Relaxed structures: Sr2ScO3F

In Sr2ScO3F, every Sc atom was replaced by Y, La or Lu. Each began in the structure of Sr2ScO3F, and the atoms and the lattice relaxed within its symmetry.

Sr2YO3F (P4/nmm), unstable to distortion according to a learned potential, relaxed in PBEsol (GPAW):
{"group": "P4/nmm", "origin": 2, "cell": {"a": 4.265, "c": 12.877}, "sites": [["F", "2c", 0.25, 0.25, 0.4358], ["O", "2c", 0.25, 0.25, 0.0767], ["O", "4f", 0.25, 0.75, 0.2707], ["Sr", "2c", 0.25, 0.25, 0.6212], ["Sr", "2c", 0.25, 0.25, 0.8978], ["Y", "2c", 0.25, 0.25, 0.2438]]}

Sr2YO3F (P4/nmm), unstable to distortion according to a learned potential, relaxed in r2SCAN (VASP):
{"group": "P4/nmm", "origin": 2, "cell": {"a": 4.297, "c": 12.987}, "sites": [["F", "2c", 0.25, 0.25, 0.4358], ["O", "2c", 0.25, 0.25, 0.077], ["O", "4f", 0.25, 0.75, 0.2702], ["Sr", "2c", 0.25, 0.25, 0.6213], ["Sr", "2c", 0.25, 0.25, 0.8981], ["Y", "2c", 0.25, 0.25, 0.2439]]}

Sr2LaO3F (P4/nmm), unstable to distortion according to a learned potential, relaxed in PBEsol (GPAW):
{"group": "P4/nmm", "origin": 2, "cell": {"a": 4.446, "c": 13.37}, "sites": [["F", "2c", 0.25, 0.25, 0.4426], ["La", "2c", 0.25, 0.25, 0.2464], ["O", "2c", 0.25, 0.25, 0.0699], ["O", "4f", 0.25, 0.75, 0.2835], ["Sr", "2c", 0.25, 0.25, 0.6174], ["Sr", "2c", 0.25, 0.25, 0.9023]]}

Sr2LaO3F (P4/nmm), unstable to distortion according to a learned potential, relaxed in r2SCAN (VASP):
{"group": "P4/nmm", "origin": 2, "cell": {"a": 4.48, "c": 13.444}, "sites": [["F", "2c", 0.25, 0.25, 0.4425], ["La", "2c", 0.25, 0.25, 0.2463], ["O", "2c", 0.25, 0.25, 0.0703], ["O", "4f", 0.25, 0.75, 0.2817], ["Sr", "2c", 0.25, 0.25, 0.6181], ["Sr", "2c", 0.25, 0.25, 0.9021]]}

Sr2LuO3F (P4/nmm), unstable to distortion according to a learned potential, relaxed in PBEsol (GPAW):
{"group": "P4/nmm", "origin": 2, "cell": {"a": 4.2, "c": 12.848}, "sites": [["F", "2c", 0.25, 0.25, 0.4345], ["Lu", "2c", 0.25, 0.25, 0.2412], ["O", "2c", 0.25, 0.25, 0.0778], ["O", "4f", 0.25, 0.75, 0.268], ["Sr", "2c", 0.25, 0.25, 0.6213], ["Sr", "2c", 0.25, 0.25, 0.897]]}

Sr2LuO3F (P4/nmm), unstable to distortion according to a learned potential, relaxed in r2SCAN (VASP):
{"group": "P4/nmm", "origin": 2, "cell": {"a": 4.227, "c": 12.943}, "sites": [["F", "2c", 0.25, 0.25, 0.4338], ["Lu", "2c", 0.25, 0.25, 0.2412], ["O", "2c", 0.25, 0.25, 0.0781], ["O", "4f", 0.25, 0.75, 0.2674], ["Sr", "2c", 0.25, 0.25, 0.6214], ["Sr", "2c", 0.25, 0.25, 0.8971]]}

Sr2LuO3F (P4/nmm), held on the lattice of Sr2ScO3F, relaxed in HSE06 (VASP):
{"group": "P4/nmm", "origin": 2, "cell": {"a": 4.055, "c": 12.902}, "sites": [["F", "2c", 0.25, 0.25, 0.4338], ["Lu", "2c", 0.25, 0.25, 0.2384], ["O", "2c", 0.25, 0.25, 0.0759], ["O", "4f", 0.25, 0.75, 0.2707], ["Sr", "2c", 0.25, 0.25, 0.6176], ["Sr", "2c", 0.25, 0.25, 0.8971]]}

Sr2LuO3F (P4/nmm), held on the lattice of Sr2ScO3F, relaxed in PBEsol (GPAW):
{"group": "P4/nmm", "origin": 2, "cell": {"a": 4.025, "c": 12.793}, "sites": [["F", "2c", 0.25, 0.25, 0.433], ["Lu", "2c", 0.25, 0.25, 0.2377], ["O", "2c", 0.25, 0.25, 0.0752], ["O", "4f", 0.25, 0.75, 0.2716], ["Sr", "2c", 0.25, 0.25, 0.6167], ["Sr", "2c", 0.25, 0.25, 0.896]]}

Sr2LuO3F (P4/nmm), held on the lattice of Sr2ScO3F, relaxed in r2SCAN (VASP):
{"group": "P4/nmm", "origin": 2, "cell": {"a": 4.055, "c": 12.896}, "sites": [["F", "2c", 0.25, 0.25, 0.4326], ["Lu", "2c", 0.25, 0.25, 0.2387], ["O", "2c", 0.25, 0.25, 0.0762], ["O", "4f", 0.25, 0.75, 0.271], ["Sr", "2c", 0.25, 0.25, 0.6169], ["Sr", "2c", 0.25, 0.25, 0.8964]]}
